Relaxed structures from a DFT study of these cases:
- an O vacancy near the interface of amorphous Al2O3 on amorphous InGaZnO4
- an O vacancy with added 2 F near the interface of amorphous Al2O3 on amorphous InGaZnO4

They can include metastable forms and reference structures, such as a clean host or a free molecule. Learned potentials proposed many of the starting structures, and made any amorphous part.

A periodic cell (Al52F2Ga20In20O157Zn20, charge +2), relaxed in r2SCAN:
271
Lattice="11 0 0 0 11 0 0 0 25.6374" pbc="T T T"
O 7.556 9.484 0.222
O 0.271 9.917 0.242
Ga 8.266 3.745 0.29
In 2.558 3.937 0.493
Zn 6.925 0.253 0.694
Zn 3.547 0.544 0.691
O 5.686 7.18 0.674
In 9.395 9.102 1.048
Ga 5.665 5.281 1.064
O 8.946 5.315 1.099
In 3.543 7.497 1.083
O 5.846 3.234 1.165
In 10.934 6.144 1.174
O 1.366 7.721 1.152
O 3.816 5.372 1.314
O 9.083 2.736 1.645
O 3.32 9.826 1.613
O 0.382 0.972 1.741
O 3.084 2.208 1.661
Zn 0.002 2.893 1.659
Zn 1.446 9.641 1.858
O 0.898 4.492 2.206
O 5.801 0.341 2.341
O 8.767 10.649 2.424
O 9.619 7.549 2.528
Ga 5.757 2.163 2.594
O 6.356 5.514 2.858
Zn 8.426 5.819 2.957
Ga 10.341 0.308 3.089
O 4.186 7.662 3.09
Ga 2.857 2.051 3.464
O 0.362 9.733 3.514
In 4.241 9.886 3.506
Zn 8.856 2.864 3.562
O 0.986 6.704 3.79
O 7.116 2.157 3.861
O 4.585 2.743 3.928
Zn 4.912 4.704 3.966
Ga 1.267 4.853 4.021
Ga 10.683 7.993 3.985
In 7.306 10.913 4.065
O 2.908 0.393 4.201
O 9.331 4.569 4.249
In 5.966 7.266 4.204
O 6.059 9.288 4.227
O 1.583 2.99 4.348
Zn 2.806 7.123 4.307
O 10.091 1.472 4.498
O 3.144 5.193 4.601
O 7.857 6.864 4.952
Zn 1.57 10.258 5.043
O 2.891 8.865 5.107
O 8.678 10.065 5.431
Ga 5.877 2.458 5.53
O 6.057 4.414 5.635
O 6.132 0.633 5.717
Zn 0.232 2.86 5.755
O 10.54 8.084 5.794
In 8.153 4.949 5.908
O 0.842 4.856 5.975
O 4.934 6.928 6.058
F 7.752 2.654 6.309
In 9.745 0.499 6.436
In 2.837 4.092 6.438
In 8.548 8.207 6.504
O 4.276 2.456 6.654
Zn 0.194 6.49 6.712
O 0.734 10.703 6.721
In 3.754 8.335 6.94
Zn 2.918 0.976 7.066
O 1.674 2.478 7.213
O 10.015 2.483 7.231
Zn 5.476 5.558 7.309
O 9.265 6.176 7.329
O 4.071 10.401 7.334
O 1.669 7.664 7.605
In 6.334 10.817 7.579
O 6.978 8.788 7.732
Ga 0.758 9.286 7.899
F 7.361 4.44 7.993
O 8.416 0.346 8.086
O 3.972 4.579 8.162
In 8.179 2.465 8.495
O 6.14 1.871 8.632
Ga 4.476 2.722 8.59
O 10.086 9.027 8.677
In 0.344 2.946 8.851
O 4.146 8.316 9.048
Zn 8.736 5.512 9.107
O 3.387 1.162 9.194
O 5.905 6.154 9.169
Ga 3.866 10.216 9.247
O 1.92 9.741 9.346
O 9.442 3.773 9.636
Zn 2.214 7.608 9.576
In 6.305 8.162 9.62
O 10.965 1.104 9.745
O 5.723 10.35 9.747
In 9.373 10.849 9.932
O 1.716 3.849 10.079
Zn 1.687 0.461 10.183
Ga 4.641 5.292 10.19
O 8.318 7.055 10.232
Ga 9.989 7.9 10.2
O 4.592 3.422 10.397
O 0.468 6.871 10.36
Zn 6.154 1.192 10.519
O 8.103 1.432 10.563
O 3.175 6.4 10.745
Ga 2.964 2.96 11.212
O 9.764 9.363 11.342
In 1.246 5.325 11.611
O 2.233 1.381 11.745
In 9.183 2.773 11.729
O 3.4 9.369 11.793
O 5.439 5.912 11.917
Ga 4.24 7.511 11.927
O 5.913 8.471 11.943
Zn 7.508 6.278 11.956
O 5.25 1.205 12.195
O 10.881 3.755 12.285
O 8.16 4.543 12.377
Zn 5.012 10.318 12.405
O 2.884 4.221 12.543
O 10.16 1.093 12.804
Ga 0.983 1.236 13.068
Ga 9.809 8.922 13.133
O 8.313 7.728 13.219
Ga 2.316 9.111 13.307
Zn 4.413 4.928 13.381
O 0.572 8.27 13.4
O 3.3 7.352 13.475
Ga 5.96 2.029 13.641
O 0.658 5.613 13.645
O 7.818 2.187 13.72
Ga 6.71 8.437 13.762
O 5.913 3.845 13.941
O 1.554 10.729 13.921
Al 7.782 4.067 14.049
O 6.267 10.192 14.049
Al 0.078 4.021 14.1
O 1.046 2.548 14.303
Al 0.683 6.998 14.647
O 9.502 9.924 14.617
In 9.314 1.052 14.792
O 9.445 3.828 14.845
O 7.481 5.585 15.025
O 3.167 9.237 15.078
O 5.759 7.616 15.217
O 5.34 1.466 15.333
O 4.159 5.698 15.309
Al 3.692 7.516 15.304
O 10.238 7.236 15.605
O 2.018 6.794 15.732
Al 1.997 10.428 15.661
Al 6.191 10.937 15.654
O 3.095 3.413 15.828
Al 5.849 5.709 15.827
Al 8.671 6.49 16.029
Al 1.437 2.533 16.071
O 0.686 4.281 16.055
Al 2.485 5.063 16.066
Al 9.859 8.973 16.093
O 7.83 0.325 16.212
O 2.27 1.007 16.295
O 10.556 1.888 16.425
Al 4.619 2.761 16.393
O 8.212 8.235 16.363
O 0.507 9.658 16.365
Al 9.825 3.578 16.664
O 5.773 4.1 16.738
O 5.553 9.76 16.789
Al 6.538 8.228 16.933
O 8.096 2.815 17.235
O 8.945 5.156 17.194
O 3.987 7.669 17.285
O 6.655 6.393 17.37
Al 7.293 4.33 17.615
O 2.752 10.165 17.675
Al 7.909 1.158 17.771
O 2.527 5.223 17.843
Al 4.217 9.315 17.846
O 4.321 1.936 17.908
Al 2.657 1.064 18.133
O 1.553 2.586 18.051
Al 1.01 9.591 18.077
Al 2.754 6.887 18.322
O 10.336 3.518 18.488
O 10.19 9.099 18.527
O 6.502 0.542 18.647
Al 1.178 4.306 18.637
O 1.383 7.951 18.561
O 9.345 0.815 18.739
Al 10.907 1.794 18.656
O 6.763 8.51 18.714
O 0.892 0.211 18.828
O 0.13 5.747 18.916
Al 7.21 6.793 19.147
Al 9.456 5.041 19.218
O 7.479 4.748 19.327
O 8.957 6.839 19.34
Al 10.702 7.448 19.252
Al 5.133 1.528 19.461
O 4.563 9.355 19.633
Al 9.484 10.302 19.646
Al 6.394 9.978 19.792
O 3.351 0.908 19.873
O 3.469 6.747 19.938
O 1.885 4.244 20.342
O 5.956 6.399 20.35
O 0.452 1.92 20.451
O 5.989 2.816 20.451
O 8.004 10.187 20.516
Al 0.987 0.201 20.718
Al 4.85 7.775 20.746
Al 6.156 4.633 20.786
O 5.574 0.365 20.876
O 9.768 4.7 20.949
O 2.092 9.769 20.85
Al 3.778 10.505 20.939
Al 2.96 5.479 21.043
O 0.122 7.475 20.992
O 10.465 10.345 21.069
Al 1.306 3.002 21.483
O 6.202 8.791 21.464
O 4.378 4.587 21.642
Al 6.591 1.667 21.819
Al 0.047 5.763 21.828
Al 1.688 8.2 21.784
O 3.614 8.219 22.021
O 1.812 6.293 22.125
Al 7.593 9.625 22.143
O 8.26 2.341 22.247
O 7.184 4.862 22.298
Al 8.854 4.18 22.393
O 1.002 0.471 22.533
O 2.697 2.454 22.497
O 0.453 3.993 22.643
O 3.873 10.933 22.758
Al 4.141 3.376 22.92
Al 10.609 10.245 22.87
O 6.989 0.111 23.019
O 9.063 9.081 22.99
O 5.612 2.409 23.129
O 9.777 5.952 23.086
Al 2.473 0.854 23.312
O 0.766 8.858 23.274
O 5.015 6.43 23.633
Al 6.578 5.761 23.709
Al 4.138 7.905 23.654
Al 9.266 7.469 23.771
Al 5.348 10.824 23.751
Al 8.691 1.707 23.867
O 9.998 0.532 24.183
O 9.308 3.543 24.199
O 7.57 7.168 24.204
Al 0.092 3.937 24.338
O 5.348 9.119 24.262
O 4.049 3.475 24.687
O 2.81 8.036 24.775
O 2.146 0.542 24.974
Al 5.699 2.639 25.021
Al 1.03 8.397 25.023
O 6.688 4.608 25.087
O 5.191 0.814 25.23
O 7.509 1.96 25.195
O 0.98 5.156 25.224
O 10.255 7.665 25.236
Al 6.543 8.218 25.218
O 0.578 2.583 25.356
Al 0.439 0.747 25.505

A periodic cell (Al52F2Ga20In20O157Zn20), relaxed in r2SCAN:
271
Lattice="11 0 0 0 11 0 0 0 25.6374" pbc="T T T"
O 7.544 9.477 0.217
O 0.267 9.912 0.226
Ga 8.286 3.728 0.312
In 2.54 3.925 0.496
Zn 6.942 0.26 0.705
Zn 3.552 0.552 0.699
O 5.682 7.177 0.681
In 9.385 9.093 1.027
Ga 5.666 5.276 1.054
O 8.926 5.328 1.063
In 10.911 6.134 1.146
In 3.538 7.476 1.103
O 5.829 3.23 1.166
O 1.36 7.715 1.151
O 3.814 5.356 1.309
O 9.078 2.668 1.634
O 0.385 0.961 1.736
O 3.077 2.193 1.693
Zn 10.987 2.895 1.671
O 3.281 9.898 1.711
Zn 1.414 9.634 1.845
O 0.899 4.508 2.175
O 5.805 0.341 2.36
O 8.739 10.629 2.408
O 9.604 7.544 2.509
Ga 5.748 2.165 2.597
O 6.349 5.523 2.853
Zn 8.411 5.806 2.915
Ga 10.305 0.319 3.06
O 4.176 7.672 3.096
Ga 2.848 2.066 3.494
Zn 8.861 2.89 3.544
O 0.328 9.731 3.496
In 4.196 9.892 3.584
O 0.991 6.705 3.786
O 7.113 2.188 3.857
O 4.58 2.751 3.929
Zn 4.912 4.71 3.971
Ga 1.248 4.855 4.007
Ga 10.664 7.968 3.964
In 7.29 10.915 4.064
O 9.341 4.602 4.226
In 5.958 7.277 4.213
O 1.486 2.979 4.254
Zn 2.817 7.104 4.339
O 6.018 9.307 4.29
O 2.918 0.481 4.456
O 10.055 1.458 4.48
O 3.13 5.158 4.595
O 7.846 6.899 4.966
Zn 1.476 10.186 5.047
O 2.872 8.879 5.112
O 8.658 10.061 5.424
Ga 5.941 2.503 5.525
O 6.095 4.456 5.616
O 6.164 0.67 5.723
Zn 0.267 2.833 5.752
O 10.536 8.076 5.766
In 8.184 4.987 5.9
O 0.849 4.858 5.979
O 4.878 6.93 6.043
F 7.804 2.693 6.292
In 9.726 0.503 6.419
In 2.84 4.132 6.476
In 8.562 8.22 6.522
Zn 3.072 0.987 6.578
O 4.345 2.513 6.626
Zn 0.222 6.512 6.717
O 0.665 10.674 6.705
In 3.758 8.373 6.953
O 1.754 2.413 7.117
O 10.058 2.469 7.224
Zn 5.483 5.584 7.315
O 9.293 6.193 7.329
O 4.089 10.463 7.295
O 1.671 7.699 7.609
In 6.363 10.836 7.584
O 6.985 8.797 7.736
Ga 0.759 9.321 7.937
F 7.383 4.467 7.985
O 8.435 0.355 8.088
O 3.99 4.588 8.153
In 8.206 2.48 8.49
O 6.169 1.892 8.602
Ga 4.476 2.713 8.575
O 10.084 9.02 8.694
In 0.421 2.884 8.814
O 4.158 8.402 9.035
Zn 8.777 5.512 9.109
O 5.902 6.192 9.163
Ga 3.879 10.319 9.197
O 3.459 1.214 9.339
O 1.935 9.773 9.348
O 9.486 3.769 9.597
Zn 2.24 7.658 9.595
In 6.288 8.194 9.633
O 10.986 1.073 9.736
O 5.751 10.392 9.727
In 9.375 10.849 9.946
O 1.806 3.816 9.987
Ga 4.687 5.307 10.234
O 8.34 7.043 10.236
Ga 10.007 7.887 10.219
Zn 1.703 0.452 10.252
O 4.671 3.438 10.376
O 0.495 6.871 10.372
Zn 6.145 1.241 10.512
O 8.112 1.442 10.56
O 3.209 6.429 10.731
Ga 3.026 2.912 11.164
O 9.783 9.36 11.353
In 1.314 5.282 11.562
In 9.214 2.795 11.692
O 2.24 1.384 11.8
O 3.378 9.378 11.833
O 5.464 5.949 11.932
Ga 4.241 7.521 11.949
O 5.898 8.519 11.933
Zn 7.523 6.247 11.955
O 5.266 1.227 12.21
O 10.974 3.692 12.153
O 8.174 4.511 12.376
Zn 4.991 10.346 12.406
O 2.927 4.196 12.469
O 10.157 1.121 12.836
Ga 0.981 1.289 13.115
Ga 9.809 8.908 13.143
O 8.302 7.729 13.207
Ga 2.296 9.116 13.334
Zn 4.397 4.917 13.388
O 0.569 8.245 13.418
O 3.297 7.347 13.493
Ga 5.956 2.046 13.673
O 0.69 5.561 13.654
Ga 6.697 8.437 13.748
O 7.811 2.188 13.79
Al 0.025 3.981 13.904
O 1.521 10.741 13.948
O 5.905 3.854 13.975
Al 7.788 4.061 14.042
O 6.257 10.191 14.055
O 1.028 2.616 14.357
Al 0.684 6.949 14.646
O 9.5 9.907 14.625
In 9.316 1.041 14.811
O 9.498 3.866 14.832
O 7.486 5.575 15.024
O 3.139 9.229 15.099
O 5.757 7.611 15.209
O 4.158 5.692 15.329
Al 3.683 7.506 15.316
O 5.327 1.452 15.355
O 10.233 7.212 15.596
O 2.01 6.772 15.749
Al 1.974 10.428 15.68
Al 6.19 10.928 15.66
Al 5.853 5.678 15.821
O 3.086 3.404 15.857
Al 8.67 6.468 16.04
Al 1.413 2.534 16.118
Al 2.505 5.058 16.116
Al 9.857 8.949 16.093
O 7.829 0.288 16.227
O 2.256 1.004 16.313
O 10.545 1.872 16.436
Al 4.609 2.747 16.414
O 0.714 4.269 16.378
O 8.214 8.215 16.374
O 0.493 9.646 16.388
Al 9.858 3.576 16.674
O 5.766 4.083 16.759
O 5.547 9.751 16.791
Al 6.531 8.212 16.929
O 8.086 2.783 17.22
O 8.926 5.127 17.196
O 3.987 7.672 17.295
O 6.643 6.385 17.363
Al 7.294 4.291 17.62
O 2.744 10.16 17.695
Al 7.911 1.135 17.778
O 4.313 1.916 17.928
O 2.61 5.226 17.885
Al 4.215 9.315 17.855
O 1.545 2.539 18.109
Al 0.999 9.573 18.101
Al 2.646 1.047 18.158
Al 2.769 6.89 18.35
O 10.291 3.48 18.526
Al 1.137 4.323 18.498
O 10.187 9.075 18.55
O 1.391 7.941 18.578
O 6.498 0.524 18.657
Al 10.896 1.784 18.703
O 6.754 8.498 18.713
O 9.335 0.793 18.76
O 0.101 5.746 18.843
O 0.873 0.183 18.862
Al 7.203 6.776 19.14
Al 9.46 5.03 19.216
O 7.46 4.723 19.329
O 8.937 6.819 19.345
Al 10.695 7.42 19.27
Al 5.126 1.502 19.477
O 4.564 9.342 19.643
Al 9.486 10.28 19.662
Al 6.392 9.961 19.797
O 3.353 0.877 19.895
O 3.466 6.762 19.972
O 1.84 4.265 20.305
O 5.953 6.385 20.351
O 0.434 1.889 20.493
O 5.985 2.795 20.459
O 8 10.165 20.524
Al 0.974 0.178 20.746
Al 6.15 4.618 20.779
Al 4.851 7.759 20.764
O 5.579 0.344 20.892
O 9.773 4.701 20.948
O 2.076 9.746 20.86
Al 2.936 5.463 21.034
O 0.114 7.456 20.998
Al 3.765 10.465 20.962
O 10.446 10.34 21.098
Al 1.299 3.024 21.447
O 6.206 8.77 21.479
O 4.367 4.567 21.627
Al 6.59 1.656 21.825
Al 0.065 5.768 21.816
Al 1.67 8.155 21.773
O 3.619 8.25 22.031
O 1.837 6.272 22.163
Al 7.591 9.614 22.152
O 8.256 2.336 22.252
O 7.182 4.852 22.297
Al 8.865 4.189 22.388
O 2.681 2.449 22.482
O 1.003 0.427 22.565
O 0.45 3.979 22.639
O 3.871 10.937 22.773
Al 4.127 3.366 22.912
Al 10.608 10.219 22.887
O 6.989 0.101 23.029
O 9.056 9.069 23.011
O 5.601 2.401 23.131
O 9.784 5.929 23.095
Al 2.469 0.858 23.317
O 0.763 8.826 23.281
O 5.014 6.431 23.629
Al 6.569 5.748 23.705
Al 4.133 7.902 23.657
Al 9.266 7.447 23.766
Al 5.348 10.822 23.761
Al 8.693 1.712 23.871
O 9.993 0.532 24.198
O 9.312 3.53 24.204
O 7.568 7.152 24.205
Al 0.093 3.94 24.328
O 5.345 9.116 24.268
O 4.03 3.457 24.685
O 2.826 8.057 24.805
O 2.152 0.551 24.985
Al 5.701 2.645 25.018
Al 1.033 8.384 25.019
O 6.673 4.587 25.08
O 5.193 0.81 25.243
O 7.5 1.955 25.19
O 0.982 5.163 25.206
O 10.252 7.659 25.233
Al 6.537 8.204 25.214
O 0.592 2.593 25.36
Al 0.438 0.752 25.503

A periodic cell (Al52F2Ga20In20O157Zn20), relaxed in r2SCAN:
271
Lattice="11 0 0 0 11 0 0 0 25.6374" pbc="T T T"
O 7.562 9.492 0.212
O 0.279 9.926 0.239
Ga 8.286 3.751 0.32
In 2.556 3.94 0.487
Zn 6.945 0.273 0.679
Zn 3.557 0.549 0.684
O 5.7 7.188 0.674
In 9.4 9.104 1.041
Ga 5.675 5.289 1.054
O 8.948 5.339 1.086
In 3.553 7.501 1.077
O 1.37 7.725 1.143
O 5.853 3.237 1.161
In 10.931 6.147 1.167
O 3.824 5.376 1.294
O 9.072 2.672 1.626
O 3.329 9.832 1.605
O 0.403 0.978 1.742
O 3.099 2.213 1.651
Zn 10.979 2.903 1.656
Zn 1.454 9.646 1.855
O 0.91 4.492 2.19
O 5.819 0.346 2.327
O 8.783 10.635 2.43
O 9.624 7.56 2.524
Ga 5.767 2.164 2.589
O 6.359 5.514 2.852
Zn 8.435 5.817 2.943
Ga 10.352 0.316 3.083
O 4.187 7.665 3.082
Ga 2.86 2.053 3.452
Zn 8.86 2.871 3.538
O 0.375 9.737 3.512
In 4.243 9.879 3.505
O 0.991 6.703 3.77
O 7.121 2.16 3.861
O 4.59 2.74 3.921
Zn 4.921 4.701 3.97
Ga 1.277 4.855 4.008
Ga 10.695 7.995 3.976
In 7.318 10.915 4.062
O 2.91 0.392 4.181
O 9.339 4.571 4.244
In 5.967 7.265 4.197
O 6.072 9.288 4.202
O 1.578 2.989 4.326
Zn 2.81 7.125 4.311
O 10.093 1.468 4.498
O 3.151 5.188 4.596
O 7.859 6.869 4.949
Zn 1.58 10.262 5.049
O 2.903 8.873 5.113
O 8.682 10.069 5.44
Ga 5.89 2.456 5.53
O 6.072 4.415 5.625
O 6.146 0.627 5.714
Zn 0.233 2.862 5.743
O 10.544 8.079 5.782
In 8.162 4.952 5.9
O 0.848 4.859 5.962
O 4.943 6.934 6.052
F 7.754 2.647 6.31
In 9.752 0.503 6.446
In 2.843 4.086 6.431
In 8.556 8.208 6.502
O 4.295 2.454 6.646
Zn 0.206 6.494 6.71
O 0.73 10.694 6.72
In 3.767 8.34 6.943
Zn 2.94 0.981 7.069
O 1.68 2.469 7.185
O 10.02 2.491 7.226
Zn 5.48 5.566 7.313
O 9.275 6.182 7.324
O 4.09 10.408 7.328
O 1.674 7.668 7.606
In 6.349 10.825 7.586
O 6.993 8.79 7.735
Ga 0.769 9.292 7.915
F 7.378 4.447 7.98
O 8.428 0.349 8.1
O 3.979 4.58 8.136
In 8.195 2.474 8.5
O 6.154 1.886 8.631
Ga 4.487 2.74 8.588
O 10.098 9.03 8.69
In 0.364 2.947 8.842
O 4.174 8.33 9.041
Zn 8.745 5.523 9.107
O 3.408 1.17 9.19
O 5.919 6.15 9.171
Ga 3.887 10.223 9.242
O 1.941 9.743 9.346
O 9.462 3.789 9.623
Zn 2.223 7.599 9.576
In 6.312 8.16 9.625
O 10.986 1.089 9.703
O 5.744 10.368 9.747
O 1.754 3.866 10.025
In 9.383 10.865 9.96
Zn 1.706 0.465 10.186
Ga 4.671 5.305 10.233
O 8.325 7.062 10.234
Ga 9.998 7.902 10.213
O 4.605 3.433 10.393
O 0.468 6.864 10.368
Zn 6.167 1.216 10.525
O 8.119 1.46 10.565
O 3.194 6.413 10.743
Ga 2.96 2.978 11.206
O 9.77 9.365 11.352
In 1.24 5.295 11.605
O 2.239 1.39 11.743
In 9.215 2.805 11.732
O 3.4 9.379 11.796
O 5.455 5.938 11.931
Ga 4.245 7.515 11.933
O 5.913 8.499 11.941
Zn 7.524 6.262 11.965
O 5.26 1.216 12.202
O 10.978 3.66 12.252
O 8.16 4.526 12.376
Zn 5.013 10.331 12.402
O 2.878 4.224 12.532
O 10.138 1.059 12.797
Ga 0.96 1.271 13.047
O 8.318 7.74 13.222
Ga 9.813 8.94 13.15
Ga 2.312 9.119 13.306
Zn 4.399 4.92 13.385
O 0.571 8.273 13.412
O 3.299 7.366 13.479
O 0.615 5.606 13.641
Ga 5.951 2.042 13.658
O 7.806 2.18 13.745
Ga 6.707 8.438 13.752
O 1.553 10.747 13.901
O 5.9 3.849 13.98
Al 0.078 3.989 14.044
Al 7.779 4.06 14.037
O 6.267 10.193 14.053
O 1.019 2.523 14.344
Al 0.672 6.983 14.645
O 9.508 9.927 14.644
In 9.327 1.064 14.796
O 9.46 3.803 14.835
O 7.491 5.581 15.02
O 3.157 9.243 15.086
O 5.759 7.612 15.209
O 5.33 1.456 15.346
O 4.154 5.702 15.319
Al 3.682 7.516 15.305
O 10.239 7.24 15.62
Al 1.983 10.444 15.636
O 2.011 6.788 15.728
Al 6.197 10.937 15.655
O 3.094 3.411 15.834
Al 5.852 5.69 15.81
Al 8.67 6.492 16.032
Al 1.433 2.53 16.086
O 0.688 4.275 16.104
Al 2.481 5.06 16.075
Al 9.864 8.973 16.122
O 7.832 0.323 16.216
O 2.273 1.004 16.306
Al 4.617 2.761 16.398
O 8.209 8.236 16.366
O 0.518 9.663 16.366
O 10.556 1.876 16.479
Al 9.845 3.583 16.661
O 5.77 4.098 16.752
O 5.553 9.756 16.784
Al 6.531 8.219 16.923
O 8.094 2.811 17.237
O 8.942 5.149 17.185
O 3.984 7.672 17.287
O 6.654 6.389 17.358
Al 7.297 4.326 17.613
O 2.764 10.175 17.703
Al 7.909 1.157 17.772
O 2.545 5.224 17.85
Al 4.221 9.316 17.847
O 4.322 1.939 17.918
Al 2.659 1.064 18.141
O 1.561 2.586 18.062
Al 1.024 9.595 18.075
Al 2.755 6.888 18.328
O 10.333 3.52 18.496
O 10.189 9.1 18.507
O 6.499 0.536 18.646
Al 10.899 1.794 18.629
Al 1.167 4.318 18.618
O 1.391 7.959 18.562
O 9.335 0.814 18.749
O 6.751 8.505 18.707
O 0.884 0.211 18.826
O 0.128 5.759 18.871
Al 7.212 6.79 19.138
Al 9.47 5.055 19.204
O 7.477 4.749 19.324
O 8.952 6.844 19.323
Al 10.707 7.445 19.259
Al 5.135 1.522 19.466
O 4.566 9.353 19.636
Al 9.489 10.298 19.64
Al 6.394 9.973 19.789
O 3.354 0.905 19.884
O 3.468 6.753 19.946
O 1.875 4.259 20.337
O 5.958 6.397 20.344
O 0.45 1.922 20.443
O 6 2.811 20.45
O 8.006 10.171 20.507
Al 0.98 0.209 20.713
Al 4.852 7.771 20.746
Al 6.162 4.632 20.78
O 2.08 9.771 20.847
O 5.58 0.361 20.877
O 9.78 4.72 20.937
Al 3.769 10.489 20.943
O 0.116 7.49 20.99
Al 2.952 5.484 21.052
O 10.457 10.362 21.07
Al 1.296 3.014 21.469
O 6.208 8.784 21.465
O 4.382 4.583 21.628
Al 6.603 1.668 21.819
Al 0.06 5.797 21.807
Al 1.671 8.184 21.769
O 3.618 8.246 22.013
Al 7.596 9.624 22.138
O 8.271 2.349 22.249
O 1.829 6.289 22.154
O 7.196 4.867 22.293
Al 8.879 4.205 22.386
O 1.002 0.476 22.531
O 2.692 2.466 22.49
O 0.437 3.984 22.639
O 3.871 10.943 22.756
Al 4.142 3.38 22.91
Al 10.614 10.249 22.866
O 6.986 0.108 23.009
O 9.065 9.088 22.991
O 5.615 2.415 23.12
O 9.787 5.954 23.084
Al 2.472 0.866 23.305
O 0.77 8.865 23.274
O 5.024 6.439 23.614
Al 4.139 7.907 23.642
Al 6.582 5.765 23.703
Al 5.35 10.828 23.745
Al 9.274 7.472 23.763
Al 8.712 1.737 23.872
O 10.005 0.545 24.186
O 9.314 3.553 24.207
O 7.575 7.174 24.195
Al 0.096 3.95 24.333
O 5.349 9.124 24.258
O 4.051 3.478 24.678
O 2.819 8.046 24.773
O 2.151 0.555 24.968
Al 5.71 2.652 25.012
Al 1.036 8.403 25.016
O 6.691 4.609 25.081
O 5.194 0.821 25.22
O 7.506 1.963 25.177
O 0.986 5.167 25.216
O 10.26 7.676 25.228
Al 6.549 8.223 25.211
O 0.588 2.596 25.355
Al 0.446 0.758 25.508
